Relaxed surfaces of CsB4O6 (R-3)

Miller indices refer to the conventional cell with roughly a = 6.8 Å, c = 21.9 Å. A slab's termination, or an adsorbate's site, needn't be the most stable one. Unless it was free, the lattice is the bulk crystal's, which may come from another functional.

A (01-18) slab (40 B, 10 Cs and 60 O atoms), relaxed in r2SCAN:
110
Lattice="6.8068 0 0 0 17.2793 0 0 0 29.8499" pbc="T T F"
O 4.487 2.663 8.724
O 6.085 0.984 8.835
B 4.751 1.335 8.847
B 3.175 3.224 8.832
O 2.138 2.225 8.873
O 2.935 4.488 8.912
O 3.713 0.427 8.966
B 2.398 0.898 8.965
O 1.417 17.234 9.135
B 0.049 17.205 9.243
Cs 0.017 4.431 9.52
O 6.231 16.096 9.747
O 6.502 10.763 10.031
O 2.024 11.202 10.012
Cs 3.341 7.046 10.101
O 4.176 10.269 10.136
B 0.998 10.375 10.289
B 5.47 9.948 10.424
B 6.609 15.004 10.476
B 3.28 11.193 10.623
O 1.24 9.134 10.837
O 1.106 14.707 10.779
O 5.582 14.197 10.914
O 5.719 8.728 11.014
B 0.215 8.267 11.238
B 1.413 13.627 11.611
O 0.536 7.064 11.691
B 5.839 13.167 11.806
O 2.697 13.429 11.949
B 3.472 12.161 12.045
Cs 3.5 16.419 11.972
O 0.36 12.885 12.121
O 5.373 5.798 12.238
O 4.877 12.468 12.422
O 3.084 5.366 12.503
O 0.748 4.841 12.645
B 6.753 6.113 12.728
B 4.41 5.03 12.764
B 2.031 4.587 12.943
Cs 6.753 1.888 13.092
O 2.856 11.351 13.159
O 4.654 3.871 13.481
O 2.333 3.421 13.647
B 3.165 10.1 13.552
O 4.469 9.671 13.684
B 3.633 3.015 13.908
O 2.13 9.231 13.867
B 4.777 8.394 14.168
B 0.012 6.809 14.338
B 2.378 7.938 14.318
O 3.715 7.538 14.403
O 6.057 8.11 14.422
O 3.966 1.844 14.455
Cs 0.021 11.24 14.633
O 1.434 7.096 14.737
O 1.969 0.649 15.113
Cs 3.382 13.784 15.217
O 6.495 0.207 15.447
O 6.244 5.901 15.395
O 4.153 16.914 15.428
B 3.392 0.936 15.512
B 1.025 17.086 15.532
B 5.433 16.63 15.682
B 6.577 4.73 15.942
O 1.273 15.793 15.983
O 1.07 4.324 16.203
O 5.741 15.353 16.166
B 0.239 14.924 16.298
O 5.556 3.874 16.369
O 0.547 13.673 16.691
Cs 3.458 5.857 16.758
B 1.372 3.157 16.907
B 3.457 1.632 17.122
B 5.8 2.714 17.086
O 2.655 2.904 17.205
O 0.32 2.379 17.347
O 5.334 12.557 17.427
O 4.838 1.947 17.612
O 3.044 12.14 17.729
B 6.739 12.863 17.805
Cs 6.711 8.606 17.878
O 0.707 11.595 17.901
B 4.371 11.857 18.044
O 2.867 0.68 18.159
B 1.991 11.397 18.239
B 3.188 16.757 18.612
O 4.491 16.297 18.836
O 4.628 10.828 18.936
O 2.164 15.89 19.013
O 2.297 10.317 19.071
B 0.123 13.832 19.227
B 3.601 10.021 19.374
B 4.74 15.076 19.426
B 2.406 14.649 19.561
Cs 0.062 0.698 19.748
O 6.035 14.755 19.714
O 1.379 13.822 19.838
O 3.709 14.261 19.818
O 3.98 8.928 20.103
Cs 3.386 3.314 20.33
B 3.355 7.819 20.607
O 1.987 7.79 20.715
O 0.468 3.257 20.938
B 1.005 6.847 20.885
O 6.498 7.318 20.884
B 0.228 4.521 21.018
O 1.265 5.52 20.977
B 5.459 6.41 21.003
O 4.125 6.761 21.015
O 5.723 5.081 21.126

A (01-15) slab (24 B, 6 Cs and 36 O atoms), relaxed in r2SCAN:
66
Lattice="6.8068 0 0 3.4034 12.1653 0 0 0 26.4778" pbc="T T F"
O 6.527 10.917 8.735
O 8.858 11.345 8.664
O 4.208 10.504 8.949
O 2.928 4.809 8.991
B 7.812 10.662 9.159
B 5.491 10.268 9.348
B 3.269 11.429 9.336
B 3.188 3.617 9.43
Cs 6.842 4.87 9.446
O 4.506 3.123 9.613
Cs 3.326 7.49 9.689
O 2.163 2.7 9.827
O 8.041 9.652 10.076
B 4.812 1.906 10.174
O 5.718 9.261 10.266
B 2.427 1.483 10.398
O 6.111 1.634 10.406
B 6.861 0.381 10.642
O 3.762 1.08 10.56
B 7.016 8.876 10.624
O 1.485 0.675 10.922
O 7.341 7.806 11.333
O 9.673 11.906 11.881
O 5.364 6.655 12.05
O 3.078 6.251 12.364
O 7.548 5.7 12.504
B 6.765 6.987 12.467
B 4.408 5.92 12.621
B 3.178 10.801 12.572
B 2.023 5.489 12.828
O 4.477 10.433 12.864
O 8.958 10.02 13.09
Cs 6.779 2.715 13.192
Cs 6.835 12.094 13.286
O 4.656 4.789 13.387
O 2.33 4.377 13.614
B 4.784 9.32 13.65
B 3.628 4.008 13.906
B 9.206 8.889 13.857
B 6.849 7.823 14.01
O 6.065 9.11 13.973
O 3.729 8.558 14.114
O 8.249 8.154 14.428
O 3.94 2.903 14.597
O 6.273 7.004 15.145
O 1.918 1.968 15.556
B 3.349 2.263 15.836
O 6.448 1.564 15.917
B 6.597 5.933 15.854
O 4.099 1.01 16.072
B 0.976 1.16 16.08
O 7.895 5.548 16.212
B 5.398 0.738 16.304
O 5.572 5.157 16.402
O 4.644 12.109 16.651
Cs 3.481 7.319 16.788
O 9.108 11.686 16.865
Cs 6.772 9.939 17.031
B 3.619 11.192 17.048
B 3.538 3.38 17.142
B 1.316 4.542 17.13
B 5.802 4.147 17.318
O 2.598 4.305 17.528
O 3.879 10 17.487
O 7.087 3.893 17.743
O 4.756 3.464 17.813

A (0001) slab (16 B, 4 Cs and 24 O atoms), relaxed in r2SCAN:
44
Lattice="6.8068 0 0 -3.4034 5.8949 0 0 0 29.1308" pbc="T T F"
Cs 0 0 8.317
O 0.778 2.762 9.544
O -1.401 3.84 9.544
O 0.623 5.188 9.544
B 3.686 0.579 9.632
O 2.381 1.05 9.624
O 4.708 1.537 9.624
B 2.062 2.413 9.632
B 4.462 2.902 9.632
O 3.122 3.308 9.624
B 0 3.93 10.093
B 0 3.93 11.843
O 5.503 0.429 12.318
O 1.024 0.915 12.318
B -0.282 1.382 12.315
O 3.684 4.551 12.318
B 2.347 4.96 12.315
B -2.065 5.448 12.315
O -0.614 2.672 12.413
O 1.396 4.027 12.413
O -0.782 5.091 12.413
Cs 3.403 1.965 13.76
Cs 0 3.93 15.37
O 4.185 0.804 16.718
O 2.007 1.868 16.718
O 4.018 3.222 16.718
B 5.469 0.447 16.816
B 1.056 0.935 16.816
O -0.28 1.344 16.812
B 3.685 4.513 16.816
O 2.38 4.98 16.812
O -2.099 5.466 16.812
B 3.403 1.965 17.288
B 3.403 1.965 19.038
O 0.281 2.586 19.507
B -1.059 2.993 19.499
B 1.341 3.482 19.499
O -1.304 4.358 19.507
O 1.023 4.845 19.507
B -0.282 5.315 19.499
O 2.781 0.707 19.587
O 4.804 2.055 19.587
O 2.625 3.133 19.587
Cs 0 0 20.813

A (01-18) slab (40 B, 10 Cs and 60 O atoms), relaxed in r2SCAN:
110
Lattice="6.8068 0 0 0 17.2793 0 0 0 28.7072" pbc="T T F"
O 6.484 13.124 8.181
O 2.013 13.567 8.154
O 4.159 12.655 8.354
B 0.975 12.79 8.512
Cs 3.311 9.53 8.653
B 5.456 12.364 8.67
B 3.24 13.578 8.814
O 1.219 11.612 9.194
O 5.701 11.195 9.365
O 6.306 1.915 9.501
B 0.199 10.755 9.632
O 1.086 0.133 9.73
B 6.573 0.659 9.667
O 5.55 16.952 9.869
B 1.392 16.114 10.06
Cs 3.445 1.851 10.191
O 0.542 9.592 10.159
B 3.44 14.532 10.247
B 5.813 15.654 10.206
O 2.692 15.801 10.236
O 0.342 15.228 10.292
O 4.869 14.765 10.578
O 5.357 8.366 10.736
Cs 6.756 4.309 10.994
O 3.079 7.906 11.016
O 0.744 7.352 11.079
B 4.418 7.54 11.204
B 6.771 8.624 11.175
B 2.02 7.066 11.345
O 2.829 13.683 11.355
O 4.67 6.303 11.764
B 3.143 12.475 11.838
O 2.345 5.819 11.88
O 4.444 12.056 12.027
B 3.652 5.413 12.114
O 2.117 11.621 12.231
O 3.996 4.196 12.537
B 4.757 10.839 12.637
B 0.01 9.278 12.795
B 2.365 10.389 12.825
Cs 0.013 13.654 12.791
O 6.043 10.574 12.872
O 3.7 10.044 13.049
O 2.002 2.942 13.056
O 1.41 9.576 13.276
Cs 3.41 16.217 13.331
O 4.181 1.957 13.448
O 6.52 2.506 13.353
B 1.046 2.128 13.512
B 3.394 3.244 13.541
B 5.466 1.68 13.698
O 6.201 8.351 13.809
O 1.296 0.873 14.051
O 5.777 0.432 14.249
B 6.532 7.134 14.257
B 0.275 0.012 14.45
O 1.03 6.714 14.458
O 5.51 6.273 14.656
O 0.606 16.074 14.899
B 1.341 5.466 15.01
B 3.413 3.902 15.166
B 5.761 5.018 15.195
O 2.626 5.189 15.259
O 0.287 4.64 15.354
Cs 3.397 8.209 15.377
O 5.396 14.85 15.431
O 4.805 4.204 15.651
O 3.106 14.382 15.658
O 0.764 13.852 15.835
Cs 6.793 10.772 15.917
B 4.442 14.037 15.882
B 6.797 15.148 15.912
B 2.05 13.587 16.07
O 2.811 2.951 16.17
O 4.69 12.805 16.476
B 3.155 1.733 16.594
O 2.363 12.37 16.68
O 4.462 1.328 16.828
O 2.137 0.843 16.943
B 3.664 11.95 16.869
B 4.786 0.08 17.362
O 3.978 10.743 17.352
B 0.036 15.801 17.532
B 2.389 16.886 17.503
O 6.062 17.074 17.628
Cs 0.051 2.838 17.714
O 3.728 16.52 17.691
O 1.45 16.06 17.971
O 1.938 9.661 18.129
O 6.465 9.197 18.415
Cs 3.362 5.296 18.516
O 4.115 8.625 18.471
B 0.994 8.771 18.501
B 3.367 9.893 18.46
O 6.265 14.833 18.548
B 5.415 8.312 18.647
O 1.256 7.473 18.839
B 0.234 6.487 19.04
O 5.721 7.013 18.977
B 6.608 13.671 19.075
O 0.501 5.231 19.206
O 1.106 13.23 19.342
O 5.588 12.814 19.513
B 3.566 10.848 19.893
B 1.351 12.062 20.038
Cs 3.496 14.895 20.055
B 5.832 11.635 20.195
O 2.648 11.771 20.353
O 0.323 11.302 20.526
O 4.794 10.859 20.554

A (10-11) slab (16 B, 4 Cs and 24 O atoms), relaxed in r2SCAN:
44
Lattice="6.8068 0 0 -3.4034 7.4384 0 0 0 27.2898" pbc="T T F"
O -1.49 5.013 8.375
O 2.978 4.86 8.748
B -0.326 5.53 8.912
Cs 0.261 1.481 8.982
O -0.245 6.889 9.114
O 0.662 4.66 9.229
B 4.243 4.99 9.22
B 1.974 4.75 9.72
B 3.359 0.151 10.275
O 4.588 0.68 10.546
O -2.306 5.092 10.576
O 2.183 5.368 10.972
O 2.31 0.28 11.152
B 3.475 5.427 11.479
B 4.892 1.014 11.873
O 6.172 1.218 12.185
B 2.505 0.899 12.391
Cs -0.065 4.188 12.511
O 3.833 1.157 12.749
O 3.811 5.681 12.745
O 1.538 1.253 13.231
B 0.108 0.849 13.453
B 3.296 6.59 13.837
O 1.866 6.186 14.059
O -0.408 1.757 14.545
O -0.429 6.281 14.541
Cs 3.469 3.25 14.779
B 0.898 6.54 14.899
O -2.768 6.221 15.105
B -1.488 6.424 15.416
B -0.072 2.011 15.811
O 1.094 7.158 16.138
O 1.22 2.07 16.318
O 5.709 2.346 16.714
O -1.185 6.759 16.744
B 0.044 7.287 17.015
B 1.43 2.689 17.57
B -0.84 2.449 18.07
O 2.742 2.779 18.061
O 3.648 0.549 18.176
Cs 3.142 5.957 18.308
B 3.73 1.909 18.378
O 0.425 2.578 18.542
O 4.894 2.426 18.915
